Relaxed structures: Pnnm NiSb2(110) on P21/c Ca3WO6(10-1)

3 cells of NiSb2(110) on 2 of Ca3WO6(10-1), with [1-10] along [101]; the film is strained by +0.7% and −2.2% in the plane and +0.5% along its normal. The learned potential PET-MAD placed the film on the substrate, for up to three pairs of terminations. DFT then relaxed up to 6 Å on each side of the interface, with the rest of the substrate held and the rest of the film rigid, and the same atoms of each slab alone.

The interface (42 Ca, 18 Ni, 84 O, 36 Sb and 14 W atoms), relaxed in r2SCAN+rVV10:
194
Lattice="0 7.9672 0 -11.6228 0 0 0 0 44.8" pbc="T T F"
O -6.944 3.481 6.693
O -1.133 3.481 6.693
O -9.947 3.552 7.299
O -4.136 3.552 7.299
O -11.343 5.779 7.662
O -5.532 5.779 7.662
W -11.6 3.929 7.962
W -5.789 3.929 7.962
Ca -8.331 2.327 8.232
Ca -2.519 2.327 8.232
Ca -5.914 7.863 8.303
Ca -0.103 7.863 8.303
Ca -9.139 5.66 8.489
Ca -3.328 5.66 8.489
O -6.045 2.057 8.692
O -0.234 2.057 8.692
O -7.92 7.559 9.145
O -2.108 7.559 9.145
O -7.428 4.346 9.179
O -1.617 4.346 9.179
O -10.594 4.245 9.788
O -4.783 4.245 9.788
O -10.405 7.358 10.026
O -4.594 7.358 10.026
O -9.037 1.754 10.322
O -3.225 1.754 10.322
Ca -6.138 5.728 10.805
Ca -0.326 5.728 10.805
Ca -11.303 2.082 10.896
Ca -5.492 2.082 10.896
W -8.746 7.927 10.899
W -2.935 7.927 10.899
Ca -8.745 3.923 11.011
Ca -2.933 3.923 11.011
O -8.412 6.125 11.481
O -2.6 6.125 11.481
O -7.118 0.484 11.743
O -1.306 0.484 11.743
O -6.846 3.496 12.141
O -1.035 3.496 12.141
O -9.733 0.329 12.485
O -3.922 0.329 12.485
O -10.019 3.344 12.756
O -4.208 3.344 12.756
O -11.312 5.707 13.034
O -5.5 5.707 13.034
Ca -8.369 1.875 13.581
Ca -2.558 1.875 13.581
W -5.811 3.916 13.673
W 0 3.916 13.673
Ca -5.811 7.899 13.673
Ca 0 7.899 13.673
Ca -9.065 5.956 13.766
Ca -3.253 5.956 13.766
O -6.122 2.125 14.312
O -0.311 2.125 14.312
O -7.415 4.488 14.591
O -1.604 4.488 14.591
O -7.701 7.502 14.862
O -1.89 7.502 14.862
O -10.607 4.33 15.244
O -4.796 4.33 15.244
O -10.321 7.344 15.515
O -4.51 7.344 15.515
O -9.028 1.74 15.793
O -3.217 1.74 15.793
Ca -6.159 5.876 16.34
Ca -0.348 5.876 16.34
Ca -8.717 3.933 16.432
Ca -2.906 3.933 16.432
W -8.717 7.916 16.432
W -2.906 7.916 16.432
Ca -11.275 1.99 16.525
Ca -5.464 1.99 16.525
O -8.406 6.125 17.072
O -2.595 6.125 17.072
O -7.113 0.521 17.35
O -1.302 0.521 17.35
O -6.827 3.536 17.621
O -1.016 3.536 17.621
O -9.733 0.363 18.003
O -3.922 0.363 18.003
O -10.019 3.378 18.274
O -4.208 3.378 18.274
O -11.312 5.741 18.552
O -5.5 5.741 18.552
Ca -8.369 1.909 19.099
Ca -2.558 1.909 19.099
W -5.811 3.95 19.191
W 0 3.95 19.191
Ca -5.811 7.933 19.191
Ca 0 7.933 19.191
Ca -9.065 5.99 19.284
Ca -3.253 5.99 19.284
O -6.122 2.159 19.831
O -0.311 2.159 19.831
O -7.415 4.522 20.109
O -1.604 4.522 20.109
O -7.701 7.536 20.38
O -1.89 7.536 20.38
O -10.573 4.393 20.717
O -4.793 4.355 20.756
O -10.296 7.386 21.044
O -4.541 7.418 21.111
O -3.24 1.745 21.322
O -8.985 1.774 21.318
Ca -2.853 3.899 21.894
Ca -8.718 3.968 21.892
Ca -6.147 5.883 21.88
Ca -0.356 5.902 21.866
Ca -11.234 2.045 22.038
Ca -5.49 2.077 22.05
W -8.714 7.933 21.959
W -2.875 7.955 21.973
O -2.647 6.112 22.5
O -8.419 6.162 22.615
O -1.177 0.423 22.717
O -7.101 0.542 22.918
O -0.844 3.76 22.895
O -6.891 3.62 23.184
O -9.722 0.475 23.532
O -3.719 0.38 23.694
O -4.207 3.506 23.679
O -9.944 3.5 23.79
O -11.365 5.837 24.105
O -5.587 5.784 24.119
Ca -8.354 2.057 24.518
Ca -0.016 0.039 24.565
Ca -3.321 5.763 24.58
W -0.139 3.966 24.662
Ca -9.13 5.538 24.739
Ca -5.748 7.936 24.669
W -5.826 3.949 24.781
O -0.509 2.165 25.021
Ca -2.899 2.297 25.073
O -6.004 2.119 25.171
O -1.764 4.404 25.416
O -7.376 4.351 25.798
O -4.578 4.298 26.122
O -10.649 4.347 26.152
Sb -7.722 7.222 27.232
Sb -3.784 7.218 27.379
Sb -11.603 7.147 27.555
Ni -7.683 4.675 27.718
Ni -11.535 4.659 27.825
Ni -3.817 4.671 27.818
Ni -9.641 0.69 27.952
Ni -5.766 0.687 27.963
Ni -1.892 0.712 28.037
Sb -11.564 2.234 28.292
Sb -7.705 2.233 28.269
Sb -3.844 2.234 28.38
Sb -9.544 4.784 29.413
Sb -5.796 4.797 29.403
Sb -1.876 4.782 29.412
Sb -1.863 7.527 30.2
Sb -9.647 7.552 30.158
Sb -5.743 7.555 30.163
Sb -11.549 2.238 31.195
Sb -7.686 2.248 31.173
Sb -3.813 2.243 31.248
Ni -9.615 3.788 31.794
Ni -5.754 3.792 31.789
Ni -1.868 3.784 31.791
Ni -11.554 7.774 31.843
Ni -7.687 7.787 31.811
Ni -3.817 7.773 31.827
Sb -11.559 5.342 32.366
Sb -7.685 5.342 32.366
Sb -3.811 5.342 32.366
Sb -9.622 0.028 33.464
Sb -5.748 0.028 33.464
Sb -1.873 0.028 33.464
Sb -9.62 2.767 34.183
Sb -5.745 2.767 34.183
Sb -1.871 2.767 34.183
Sb -11.561 5.476 35.251
Sb -7.687 5.476 35.251
Sb -3.812 5.476 35.251
Ni -9.625 7.014 35.724
Ni -5.75 7.014 35.724
Ni -1.876 7.014 35.724
Ni -11.557 3.048 35.812
Ni -7.682 3.048 35.812
Ni -3.808 3.048 35.812
Sb -11.563 0.505 36.622
Sb -7.689 0.505 36.622
Sb -3.815 0.505 36.622
Sb -9.618 3.434 37.463
Sb -5.744 3.434 37.463
Sb -1.87 3.434 37.463
Sb -9.628 6.402 38.145
Sb -5.754 6.402 38.145
Sb -1.879 6.402 38.145

The strained slab of Pnnm NiSb2(110) alone (18 Ni and 36 Sb atoms), relaxed in r2SCAN+rVV10:
54
Lattice="0 7.9672 0 -11.6228 0 0 0 0 24" pbc="T T F"
Sb -11.549 7.206 6.623
Sb -7.674 7.206 6.623
Sb -3.8 7.206 6.623
Ni -9.612 0.736 7.234
Ni -5.737 0.736 7.234
Ni -1.863 0.736 7.234
Ni -11.549 4.817 7.279
Ni -7.674 4.817 7.279
Ni -3.8 4.817 7.279
Sb -11.549 2.33 7.462
Sb -7.674 2.33 7.462
Sb -3.8 2.33 7.462
Sb -9.611 4.868 8.759
Sb -5.737 4.868 8.759
Sb -1.863 4.868 8.759
Sb -9.611 7.646 9.442
Sb -5.737 7.646 9.442
Sb -1.863 7.646 9.442
Sb -11.548 2.319 10.416
Sb -7.674 2.319 10.417
Sb -3.8 2.319 10.417
Ni -9.611 3.849 11.093
Ni -5.737 3.849 11.093
Ni -1.862 3.849 11.093
Ni -11.548 7.859 11.102
Ni -7.674 7.859 11.102
Ni -3.8 7.859 11.102
Sb -11.548 5.414 11.645
Sb -7.674 5.414 11.645
Sb -3.8 5.414 11.645
Sb -9.611 0.1 12.744
Sb -5.737 0.1 12.744
Sb -1.863 0.1 12.744
Sb -9.609 2.84 13.463
Sb -5.734 2.84 13.463
Sb -1.86 2.84 13.463
Sb -11.55 5.548 14.531
Sb -7.676 5.548 14.531
Sb -3.802 5.548 14.531
Ni -9.614 7.086 15.004
Ni -5.739 7.086 15.004
Ni -1.865 7.086 15.004
Ni -11.546 3.12 15.092
Ni -7.671 3.12 15.092
Ni -3.797 3.12 15.092
Sb -11.552 0.577 15.901
Sb -7.678 0.577 15.901
Sb -3.804 0.577 15.901
Sb -9.607 3.506 16.743
Sb -5.733 3.506 16.743
Sb -1.859 3.506 16.743
Sb -9.617 6.474 17.425
Sb -5.743 6.474 17.425
Sb -1.869 6.474 17.425

The interface (42 Ca, 18 Ni, 84 O, 36 Sb and 14 W atoms), relaxed in r2SCAN+rVV10:
194
Lattice="0 7.9672 0 -11.6228 0 0 0 0 44.8" pbc="T T F"
O -9.255 0.065 6.879
O -3.443 0.065 6.879
O -9.847 3.937 7.097
O -4.035 3.937 7.097
O -6.104 5.626 7.063
O -0.293 5.626 7.063
O -6.162 2.254 7.477
O -0.35 2.254 7.477
Ca -8.479 6.053 7.521
Ca -2.667 6.053 7.521
Ca -11.289 7.88 7.547
Ca -5.477 7.88 7.547
Ca -8.521 1.992 7.631
Ca -2.709 1.992 7.631
W -11.513 4.008 7.869
W -5.702 4.008 7.869
O -7.478 4.223 8.688
O -1.666 4.223 8.688
O -7.455 7.486 9.117
O -1.643 7.486 9.117
O -10.825 4.117 9.564
O -5.013 4.117 9.564
O -10.232 7.255 9.579
O -4.42 7.255 9.579
O -9.079 1.683 9.862
O -3.268 1.683 9.862
Ca -8.718 3.92 10.529
Ca -2.907 3.92 10.529
Ca -6.148 5.964 10.504
Ca -0.337 5.964 10.504
W -8.692 7.864 10.506
W -2.881 7.864 10.506
Ca -11.239 1.937 10.807
Ca -5.428 1.937 10.807
O -8.39 6.092 11.209
O -2.578 6.092 11.209
O -7.125 0.532 11.52
O -1.314 0.532 11.52
O -6.86 3.485 11.776
O -1.048 3.485 11.776
O -9.733 0.329 12.121
O -3.922 0.329 12.121
O -10.019 3.344 12.392
O -4.208 3.344 12.392
O -11.312 5.707 12.671
O -5.5 5.707 12.671
Ca -8.369 1.875 13.217
Ca -2.558 1.875 13.217
W -5.811 3.916 13.31
W 0 3.916 13.31
Ca -5.811 7.899 13.31
Ca 0 7.899 13.31
Ca -9.065 5.956 13.402
Ca -3.253 5.956 13.402
O -6.122 2.125 13.949
O -0.311 2.125 13.949
O -7.415 4.488 14.227
O -1.604 4.488 14.227
O -7.701 7.502 14.498
O -1.89 7.502 14.498
O -10.607 4.33 14.88
O -4.796 4.33 14.88
O -10.321 7.344 15.151
O -4.51 7.344 15.151
O -9.028 1.74 15.43
O -3.217 1.74 15.43
Ca -6.159 5.876 15.976
Ca -0.348 5.876 15.976
Ca -8.717 3.933 16.069
Ca -2.906 3.933 16.069
W -8.717 7.916 16.069
W -2.906 7.916 16.069
Ca -11.275 1.99 16.161
Ca -5.464 1.99 16.161
O -8.406 6.125 16.708
O -2.595 6.125 16.708
O -7.113 0.521 16.986
O -1.302 0.521 16.986
O -6.827 3.536 17.257
O -1.016 3.536 17.257
O -9.733 0.363 17.639
O -3.922 0.363 17.639
O -10.019 3.378 17.91
O -4.208 3.378 17.91
O -11.312 5.741 18.189
O -5.5 5.741 18.189
Ca -8.369 1.909 18.735
Ca -2.558 1.909 18.735
W -5.811 3.95 18.828
W 0 3.95 18.828
Ca -5.811 7.933 18.828
Ca 0 7.933 18.828
Ca -9.065 5.99 18.92
Ca -3.253 5.99 18.92
O -6.122 2.159 19.467
O -0.311 2.159 19.467
O -7.415 4.522 19.745
O -1.604 4.522 19.745
O -7.701 7.536 20.016
O -1.89 7.536 20.016
O -4.735 4.429 20.34
O -10.572 4.358 20.395
O -10.318 7.398 20.662
O -4.513 7.472 20.696
O -8.981 1.792 20.906
O -3.152 1.788 21.028
Ca -6.144 5.973 21.425
Ca -0.315 5.959 21.499
Ca -5.435 1.681 21.596
Ca -11.266 1.917 21.604
Ca -8.685 3.928 21.562
Ca -2.943 3.956 21.631
W -8.722 7.956 21.611
W -2.829 7.945 21.66
O -8.454 6.13 22.222
O -2.595 6.133 22.237
O -1.172 0.417 22.436
O -6.516 3.66 22.383
O -7.068 0.39 22.455
O -0.844 3.823 22.547
O -9.744 0.632 23.058
O -3.888 0.365 23.207
O -5.402 5.726 23.7
O -11.15 5.808 23.791
O -9.877 3.556 23.905
O -3.888 3.648 23.941
W -5.803 3.874 24.035
W -0.09 3.981 24.187
Ca -11.493 0.032 24.386
Ca -8.913 5.694 24.417
Ca -6.014 7.783 24.382
O -5.946 2.073 24.451
Ca -3.109 5.909 24.492
O -0.473 2.236 24.627
Ca -8.407 1.938 24.718
Ca -2.841 1.69 24.848
O -7.237 4.26 25.072
O -8.183 7.677 25.189
O -1.858 7.611 25.276
O -1.225 4.626 25.473
Sb -8.755 7.423 27.154
Sb -1.22 7.435 27.199
Sb -4.905 7.46 27.239
Ni -1.108 4.929 27.462
Ni -10.758 0.909 27.642
Ni -8.83 5.004 27.743
Ni -6.884 1.006 27.823
Ni -4.927 5.068 27.779
Ni -3.046 1.037 27.902
Sb -4.968 2.614 27.887
Sb -8.866 2.547 27.994
Sb -1.045 2.493 28.046
Sb -10.844 5.067 29.165
Sb -2.941 5.06 29.206
Sb -6.886 5.098 29.265
Sb -3.022 7.821 30.046
Sb -10.75 7.874 29.956
Sb -6.885 7.87 30.016
Sb -4.951 2.535 30.913
Sb -8.828 2.539 30.974
Sb -1.074 2.52 30.979
Ni -8.837 0.101 31.619
Ni -4.954 0.1 31.641
Ni -1.06 0.092 31.628
Ni -10.773 4.076 31.57
Ni -6.884 4.065 31.599
Ni -3.006 4.061 31.582
Sb -8.825 5.623 32.154
Sb -4.951 5.623 32.154
Sb -1.077 5.623 32.154
Sb -10.762 0.309 33.252
Sb -6.888 0.309 33.252
Sb -3.014 0.309 33.252
Sb -10.76 3.049 33.971
Sb -6.886 3.049 33.971
Sb -3.012 3.049 33.971
Sb -8.827 5.757 35.039
Sb -4.953 5.757 35.039
Sb -1.079 5.757 35.039
Ni -10.765 7.295 35.512
Ni -6.891 7.295 35.512
Ni -3.017 7.295 35.512
Ni -8.823 3.329 35.6
Ni -4.949 3.329 35.6
Ni -1.074 3.329 35.6
Sb -8.829 0.786 36.41
Sb -4.955 0.786 36.41
Sb -1.081 0.786 36.41
Sb -10.759 3.715 37.251
Sb -6.884 3.715 37.251
Sb -3.01 3.715 37.251
Sb -10.768 6.683 37.933
Sb -6.894 6.683 37.933
Sb -3.02 6.683 37.933

The interface (42 Ca, 18 Ni, 84 O, 36 Sb and 14 W atoms), relaxed in r2SCAN+rVV10:
194
Lattice="0 7.9672 0 -11.6228 0 0 0 0 44.8" pbc="T T F"
O -6.944 3.481 6.608
O -1.133 3.481 6.608
O -9.947 3.552 7.215
O -4.136 3.552 7.215
O -11.343 5.779 7.578
O -5.532 5.779 7.578
W -11.6 3.929 7.877
W -5.789 3.929 7.877
Ca -8.331 2.327 8.147
Ca -2.519 2.327 8.147
Ca -5.914 7.863 8.219
Ca -0.103 7.863 8.219
Ca -9.139 5.66 8.405
Ca -3.328 5.66 8.405
O -6.045 2.057 8.607
O -0.234 2.057 8.607
O -7.428 4.346 9.095
O -1.617 4.346 9.095
O -7.92 7.559 9.061
O -2.108 7.559 9.061
O -10.594 4.245 9.703
O -4.783 4.245 9.703
O -10.405 7.358 9.942
O -4.594 7.358 9.942
O -9.037 1.754 10.238
O -3.225 1.754 10.238
Ca -6.138 5.728 10.721
Ca -0.326 5.728 10.721
Ca -11.303 2.082 10.812
Ca -5.492 2.082 10.812
W -8.746 7.927 10.815
W -2.935 7.927 10.815
Ca -8.745 3.923 10.927
Ca -2.933 3.923 10.927
O -8.412 6.125 11.397
O -2.6 6.125 11.397
O -7.118 0.484 11.658
O -1.306 0.484 11.658
O -6.846 3.496 12.056
O -1.035 3.496 12.056
O -9.733 0.329 12.401
O -3.922 0.329 12.401
O -10.019 3.344 12.672
O -4.208 3.344 12.672
O -11.312 5.707 12.95
O -5.5 5.707 12.95
Ca -8.369 1.875 13.497
Ca -2.558 1.875 13.497
W -5.811 3.916 13.589
W 0 3.916 13.589
Ca -5.811 7.899 13.589
Ca 0 7.899 13.589
Ca -9.065 5.956 13.681
Ca -3.253 5.956 13.681
O -6.122 2.125 14.228
O -0.311 2.125 14.228
O -7.415 4.488 14.507
O -1.604 4.488 14.507
O -7.701 7.502 14.778
O -1.89 7.502 14.778
O -10.607 4.33 15.16
O -4.796 4.33 15.16
O -10.321 7.344 15.431
O -4.51 7.344 15.431
O -9.028 1.74 15.709
O -3.217 1.74 15.709
Ca -8.717 3.933 16.348
Ca -2.906 3.933 16.348
Ca -6.159 5.876 16.256
Ca -0.348 5.876 16.256
W -8.717 7.916 16.348
W -2.906 7.916 16.348
Ca -11.275 1.99 16.441
Ca -5.464 1.99 16.441
O -8.406 6.125 16.987
O -2.595 6.125 16.987
O -7.113 0.521 17.266
O -1.302 0.521 17.266
O -6.827 3.536 17.537
O -1.016 3.536 17.537
O -9.733 0.363 17.919
O -3.922 0.363 17.919
O -10.019 3.378 18.19
O -4.208 3.378 18.19
O -11.312 5.741 18.468
O -5.5 5.741 18.468
Ca -8.369 1.909 19.015
Ca -2.558 1.909 19.015
W -5.811 3.95 19.107
W 0 3.95 19.107
Ca -5.811 7.933 19.107
Ca 0 7.933 19.107
Ca -9.065 5.99 19.199
Ca -3.253 5.99 19.199
O -6.122 2.159 19.746
O -0.311 2.159 19.746
O -7.415 4.522 20.025
O -1.604 4.522 20.025
O -7.701 7.536 20.296
O -1.89 7.536 20.296
O -10.55 4.429 20.602
O -4.781 4.339 20.675
O -10.293 7.397 20.955
O -4.545 7.442 21.079
O -9.002 1.779 21.202
O -3.18 1.736 21.288
Ca -2.836 3.917 21.849
Ca -8.729 3.966 21.804
Ca -6.14 5.854 21.791
Ca -0.343 5.94 21.765
Ca -5.46 2.058 21.891
W -8.713 7.949 21.876
W -2.842 7.938 21.931
Ca -11.23 1.938 21.951
O -2.671 6.1 22.491
O -8.384 6.19 22.57
O -1.131 0.314 22.668
O -0.755 3.767 22.676
O -7.112 0.615 22.788
O -6.831 3.669 23.043
O -9.733 0.505 23.422
O -4.232 3.341 23.555
O -3.669 0.361 23.674
O -9.898 3.508 23.692
O -11.294 5.819 23.995
O -5.525 5.755 24.078
W -0.139 3.958 24.436
Ca -5.762 7.964 24.413
Ca -8.416 2.073 24.557
W -5.745 3.87 24.595
Ca -11.582 7.959 24.606
Ca -9.089 5.504 24.704
Ca -3.285 5.972 24.69
O -0.493 2.163 24.805
O -6.08 2.104 25.072
Ca -2.846 2.311 25.135
O -1.76 4.42 25.152
O -7.346 4.288 25.695
O -4.425 4.183 25.974
O -10.69 4.257 26.035
Sb -9.4 7.764 27.242
Sb -1.78 7.608 27.303
Sb -5.553 7.592 27.452
Sb -7.486 4.047 27.861
Sb -11.317 4.07 27.96
Sb -3.771 4.052 27.998
Ni -1.74 2.442 28.52
Ni -9.421 2.43 28.597
Ni -5.609 2.425 28.679
Ni -7.537 6.508 28.697
Ni -11.377 6.568 28.662
Ni -3.646 6.493 28.756
Sb -11.401 1.02 29.275
Sb -3.643 0.983 29.34
Sb -7.527 0.965 29.369
Sb -9.465 6.176 30.337
Sb -5.605 6.144 30.372
Sb -1.683 6.166 30.351
Sb -9.452 3.407 30.965
Sb -5.595 3.385 31.003
Sb -1.71 3.398 30.953
Sb -11.398 0.737 32.203
Sb -7.525 0.733 32.245
Sb -3.644 0.733 32.232
Ni -11.396 3.174 32.683
Ni -7.522 3.174 32.683
Ni -3.648 3.174 32.683
Ni -9.46 7.157 32.683
Ni -5.586 7.157 32.683
Ni -1.711 7.157 32.683
Sb -11.396 5.612 33.34
Sb -7.522 5.612 33.34
Sb -3.648 5.612 33.34
Sb -9.46 2.984 34.346
Sb -5.586 2.984 34.346
Sb -1.711 2.984 34.346
Sb -9.456 0.237 34.99
Sb -5.582 0.237 34.99
Sb -1.708 0.237 34.99
Sb -11.397 5.572 36.261
Sb -7.522 5.572 36.261
Sb -3.648 5.572 36.261
Ni -11.395 0.082 36.581
Ni -7.521 0.082 36.581
Ni -3.646 0.082 36.581
Ni -9.46 3.999 36.574
Ni -5.585 3.999 36.574
Ni -1.711 3.999 36.574
Sb -11.396 2.503 37.496
Sb -7.522 2.503 37.496
Sb -3.648 2.503 37.496
Sb -9.46 0.199 38.234
Sb -5.585 0.199 38.234
Sb -1.711 0.199 38.234

The strained slab of Pnnm NiSb2(110) alone (18 Ni and 36 Sb atoms), relaxed in r2SCAN+rVV10:
54
Lattice="0 7.9672 0 -11.6228 0 0 0 0 24" pbc="T T F"
Sb -9.456 7.56 6.525
Sb -5.582 7.556 6.524
Sb -1.707 7.556 6.524
Sb -11.393 3.974 7.231
Sb -7.519 3.974 7.231
Sb -3.645 3.974 7.231
Ni -9.456 2.403 7.854
Ni -5.582 2.404 7.854
Ni -1.708 2.404 7.854
Ni -11.393 6.426 7.937
Ni -7.519 6.426 7.937
Ni -3.645 6.425 7.937
Sb -11.394 0.909 8.466
Sb -7.518 0.909 8.465
Sb -3.645 0.909 8.464
Sb -9.456 6.117 9.564
Sb -5.582 6.117 9.564
Sb -1.708 6.117 9.564
Sb -9.456 3.368 10.182
Sb -5.582 3.369 10.182
Sb -1.708 3.369 10.182
Sb -11.393 0.716 11.383
Sb -7.519 0.716 11.383
Sb -3.645 0.716 11.383
Ni -11.393 3.156 11.88
Ni -7.519 3.156 11.88
Ni -3.645 3.156 11.88
Ni -9.457 7.139 11.88
Ni -5.582 7.139 11.88
Ni -1.708 7.139 11.88
Sb -11.393 5.594 12.537
Sb -7.519 5.594 12.537
Sb -3.645 5.594 12.537
Sb -9.457 2.966 13.544
Sb -5.582 2.966 13.544
Sb -1.708 2.966 13.544
Sb -9.453 0.219 14.187
Sb -5.579 0.219 14.187
Sb -1.705 0.219 14.187
Sb -11.393 5.554 15.457
Sb -7.519 5.554 15.457
Sb -3.645 5.554 15.457
Ni -11.392 0.064 15.778
Ni -7.517 0.064 15.778
Ni -3.643 0.064 15.778
Ni -9.456 3.981 15.771
Ni -5.582 3.981 15.771
Ni -1.708 3.981 15.771
Sb -11.393 2.485 16.693
Sb -7.519 2.485 16.693
Sb -3.645 2.485 16.693
Sb -9.457 0.181 17.431
Sb -5.582 0.181 17.431
Sb -1.708 0.181 17.431
